Relaxed structures: P42/mnm CrO2(110) on Imma Zn2SnO4(001) [spinel (100)]

2 cells of CrO2(110) on 1 of Zn2SnO4(001), with [001] along [100]; the film is strained by +2.7% and +0.1% in the plane and −1.5% along its normal. The learned potential PET-MAD placed the film on the substrate, for up to three pairs of terminations. DFT then relaxed up to 6 Å on each side of the interface, with the rest of the substrate held and the rest of the film rigid, and the same atoms of each slab alone.

The interface (16 Cr, 80 O, 12 Sn and 24 Zn atoms), relaxed in r2SCAN+rVV10:
132
Lattice="5.9844 0 0 0 6.236 0 0 0 50.4" pbc="T T F"
O 1.336 4.676 6.546
O 4.644 4.676 6.542
O 1.316 1.557 6.608
O 4.663 1.557 6.607
Sn 5.982 3.121 6.755
Sn 5.983 6.23 6.754
Zn 2.992 4.674 7.723
Zn 4.455 1.558 8.749
O 5.979 0.104 8.761
Zn 1.52 1.557 8.754
O 5.981 3.012 8.761
O 2.989 0.082 8.875
O 2.988 3.032 8.877
Zn -0.001 4.676 9.787
O 1.601 1.558 10.921
O 4.383 1.558 10.923
Sn 2.993 3.117 10.927
Sn 2.992 6.235 10.927
O 1.602 4.675 10.967
O 4.38 4.677 10.967
Zn 0 1.559 12.15
O 2.992 3.224 12.967
O 2.992 6.13 12.967
Zn 1.496 4.677 13.094
Zn 4.488 4.677 13.094
O 0 3.224 13.22
O 0 6.13 13.22
Zn 2.992 1.559 14.037
Sn 0 0 15.258
O 1.399 1.559 15.264
O 4.585 1.559 15.264
Sn 0 3.118 15.258
O 1.399 4.677 15.253
O 4.585 4.677 15.253
Zn 2.992 4.677 16.48
O 0 0.106 17.296
O 0 3.013 17.296
Zn 1.496 1.559 17.423
Zn 4.488 1.559 17.423
O 2.992 0.106 17.55
O 2.992 3.013 17.55
Zn 0 4.677 18.366
Sn 2.992 0 19.588
O 1.593 1.559 19.582
O 4.391 1.559 19.582
Sn 2.992 3.118 19.588
O 1.593 4.677 19.594
O 4.391 4.677 19.594
Zn 0 1.559 20.81
O 2.992 3.224 21.626
O 2.992 6.13 21.626
Zn 1.496 4.677 21.753
Zn 4.488 4.677 21.753
O 0 3.224 21.88
O 0 6.13 21.88
Zn 2.992 1.559 22.696
Sn 0 0 23.918
O 1.399 1.559 23.924
O 4.585 1.559 23.924
Sn 0 3.118 23.918
O 1.399 4.677 23.912
O 4.585 4.677 23.912
Zn 2.992 4.677 25.14
O 5.951 0.12 25.954
Zn 4.463 1.622 26.038
O 5.954 3.021 25.953
Zn 1.457 1.557 26.116
O 3.071 0.13 26.153
O 2.99 3.016 26.225
Zn 5.881 4.688 27.037
O 1.554 4.713 28.119
O 1.608 1.484 28.163
Sn 3.031 6.225 28.159
Sn 2.85 3.123 28.282
O 4.327 4.614 28.343
O 4.266 1.662 28.585
Zn 1.22 4.782 30.216
O 2.87 6.082 30.182
O 5.977 6.225 30.182
O 2.126 3.116 30.299
Zn 1.426 1.326 30.418
Zn 4.639 1.591 30.55
Zn 4.449 5.067 30.703
O 4.803 3.354 31.46
O 4.568 0.501 32.265
O 1.601 0.605 32.333
Cr 4.665 3.517 33.323
O 0.192 4.764 33.337
O 3.09 4.759 33.292
Cr 3.092 0.438 33.428
Cr 0.133 0.432 33.455
O 0.197 2.36 33.491
O 3.114 2.368 33.463
Cr 1.661 3.559 33.624
O 1.632 0.405 34.688
O 4.614 0.431 34.667
O 4.631 3.624 35.313
O 1.648 3.636 35.354
Cr 1.634 0.48 36.536
Cr 4.625 0.487 36.526
O 0.14 1.714 36.521
O 3.133 1.714 36.524
Cr 0.107 3.609 36.555
Cr 3.173 3.611 36.556
O 0.134 5.492 36.558
O 3.136 5.493 36.561
O 1.639 3.6 37.764
O 4.631 3.6 37.764
O 1.639 0.482 38.41
O 4.631 0.482 38.41
Cr 0.143 0.482 39.621
Cr 3.135 0.482 39.621
O 0.143 2.369 39.621
O 3.135 2.369 39.621
Cr 1.639 3.6 39.621
Cr 4.631 3.6 39.621
O 0.143 4.831 39.621
O 3.135 4.831 39.621
O 1.639 0.482 40.832
O 4.631 0.482 40.832
O 1.639 3.6 41.478
O 4.631 3.6 41.478
Cr 1.639 0.482 42.689
Cr 4.631 0.482 42.689
O 0.143 1.713 42.689
O 3.135 1.713 42.689
Cr 0.143 3.6 42.689
Cr 3.135 3.6 42.689
O 0.143 5.487 42.689
O 3.135 5.487 42.689
O 1.639 3.6 43.901
O 4.631 3.6 43.901

The strained slab of P42/mnm CrO2(110) alone (16 Cr and 32 O atoms), relaxed in r2SCAN+rVV10:
48
Lattice="5.9844 0 0 0 6.236 0 0 0 25.6" pbc="T T F"
O 1.593 0.373 7.012
O 4.586 0.374 7.011
Cr 0.037 0.373 8.024
Cr 3.029 0.373 8.025
O 0.093 2.305 8.076
O 3.085 2.305 8.076
O 0.093 4.677 8.075
O 3.085 4.677 8.076
Cr 1.593 3.491 8.309
Cr 4.586 3.491 8.309
O 1.576 0.373 9.367
O 4.569 0.374 9.367
O 1.587 3.491 10.062
O 4.579 3.491 10.063
Cr 1.596 0.373 11.213
Cr 4.589 0.373 11.213
O 0.094 1.599 11.25
O 3.086 1.599 11.25
O 3.086 5.383 11.25
Cr 0.09 3.491 11.303
Cr 3.082 3.491 11.303
O 0.094 5.383 11.25
O 1.585 3.491 12.477
O 4.578 3.491 12.477
O 1.585 0.373 13.123
O 4.578 0.373 13.123
Cr 0.089 0.373 14.334
Cr 3.082 0.373 14.334
O 0.089 2.26 14.334
O 3.082 2.26 14.334
Cr 1.585 3.491 14.334
Cr 4.578 3.491 14.334
O 0.089 4.722 14.334
O 3.082 4.722 14.334
O 1.585 0.373 15.546
O 4.578 0.373 15.546
O 1.585 3.491 16.192
O 4.578 3.491 16.192
Cr 1.585 0.373 17.403
Cr 4.578 0.373 17.403
O 0.089 1.604 17.403
O 3.082 1.604 17.403
Cr 0.089 3.491 17.403
Cr 3.082 3.491 17.403
O 0.089 5.378 17.403
O 3.082 5.378 17.403
O 1.585 3.491 18.614
O 4.578 3.491 18.614

The interface (16 Cr, 80 O, 12 Sn and 24 Zn atoms), relaxed in r2SCAN+rVV10:
132
Lattice="5.9844 0 0 0 6.236 0 0 0 51.2" pbc="T T F"
Zn 2.978 4.676 6.694
O 5.98 0.123 6.943
O 5.983 2.992 6.944
O 2.989 0.202 7.132
Zn 1.309 1.557 7.085
Zn 4.669 1.558 7.079
O 2.989 2.913 7.131
Zn 5.981 4.676 7.809
Sn 2.992 0.018 9.242
O 1.607 1.558 9.244
O 4.376 1.558 9.245
Sn 2.992 3.098 9.241
O 1.63 4.675 9.168
O 4.353 4.677 9.171
Zn 0.001 1.558 10.443
O 2.992 3.232 11.275
O 2.992 6.123 11.275
Zn 1.496 4.677 11.369
Zn 4.488 4.677 11.369
O 0 3.224 11.496
O 0 6.13 11.496
Zn 2.992 1.559 12.312
Sn 0 0 13.534
O 1.399 1.559 13.54
O 4.585 1.559 13.54
Sn 0 3.118 13.534
O 1.399 4.677 13.528
O 4.585 4.677 13.528
Zn 2.992 4.677 14.756
O 0 0.106 15.572
O 0 3.013 15.572
Zn 1.496 1.559 15.699
Zn 4.488 1.559 15.699
O 2.992 0.106 15.826
O 2.992 3.013 15.826
Zn 0 4.677 16.642
Sn 2.992 0 17.864
O 1.593 1.559 17.858
O 4.391 1.559 17.858
Sn 2.992 3.118 17.864
O 1.593 4.677 17.869
O 4.391 4.677 17.869
Zn 0 1.559 19.086
O 2.992 3.224 19.902
O 2.992 6.13 19.902
Zn 1.496 4.677 20.029
Zn 4.488 4.677 20.029
O 0 3.224 20.156
O 0 6.13 20.156
Zn 2.992 1.559 20.972
Sn 0 0 22.194
O 1.399 1.559 22.199
O 4.585 1.559 22.199
Sn 0 3.118 22.194
O 1.399 4.677 22.188
O 4.585 4.677 22.188
Zn 2.992 4.677 23.416
O 0 0.106 24.232
O 0 3.013 24.232
Zn 1.496 1.559 24.358
Zn 4.488 1.559 24.358
O 2.992 0.106 24.485
O 2.992 3.013 24.485
Zn 0 4.677 25.302
Sn 3.004 0.008 26.514
O 1.595 1.56 26.511
O 4.409 1.556 26.543
Sn 3.012 3.115 26.524
O 1.602 4.679 26.472
O 4.391 4.684 26.53
Zn 0.033 1.522 27.814
O 2.907 3.259 28.547
Zn 1.38 4.678 28.513
O 2.91 6.128 28.535
O 5.958 3.263 28.776
Zn 4.386 4.723 28.752
O 0.014 6.072 28.894
Zn 2.867 1.566 29.632
O 4.505 1.543 30.718
O 1.232 1.567 30.667
Sn 5.799 3.057 30.794
O 4.5 4.684 30.759
Sn 5.853 6.228 30.983
O 0.75 4.44 31.956
O 0.221 0.866 32.844
O 3.286 0.872 32.904
O 4.802 2.941 33.794
O 1.878 2.927 33.911
Cr 0.393 4.178 33.942
Cr 1.846 1.019 33.976
Cr 4.741 1.038 33.993
O 4.777 5.324 34.012
O 1.904 5.34 34.096
Cr 3.349 4.133 34.17
O 0.311 1.031 35.229
O 3.318 1.066 35.246
O 3.345 4.034 35.904
O 0.329 4.059 35.869
Cr 0.326 0.961 37.068
Cr 3.318 0.965 37.102
O 1.819 2.189 37.119
O 4.824 2.188 37.126
Cr 1.803 4.07 37.113
Cr 4.855 4.07 37.115
O 1.83 5.969 37.072
O 4.817 5.968 37.079
O 0.335 4.08 38.318
O 3.327 4.08 38.318
O 0.335 0.962 38.964
O 3.327 0.962 38.964
Cr 1.831 0.962 40.175
Cr 4.823 0.962 40.175
O 1.831 2.85 40.175
O 4.823 2.85 40.175
Cr 0.335 4.08 40.175
Cr 3.327 4.08 40.175
O 1.831 5.311 40.175
O 4.823 5.311 40.175
O 0.335 0.962 41.387
O 3.327 0.962 41.387
O 0.335 4.08 42.033
O 3.327 4.08 42.033
Cr 0.335 0.962 43.244
Cr 3.327 0.962 43.244
O 1.831 2.193 43.244
O 4.823 2.193 43.244
Cr 1.831 4.08 43.244
Cr 4.823 4.08 43.244
O 1.831 5.968 43.244
O 4.823 5.968 43.244
O 0.335 4.08 44.455
O 3.327 4.08 44.455
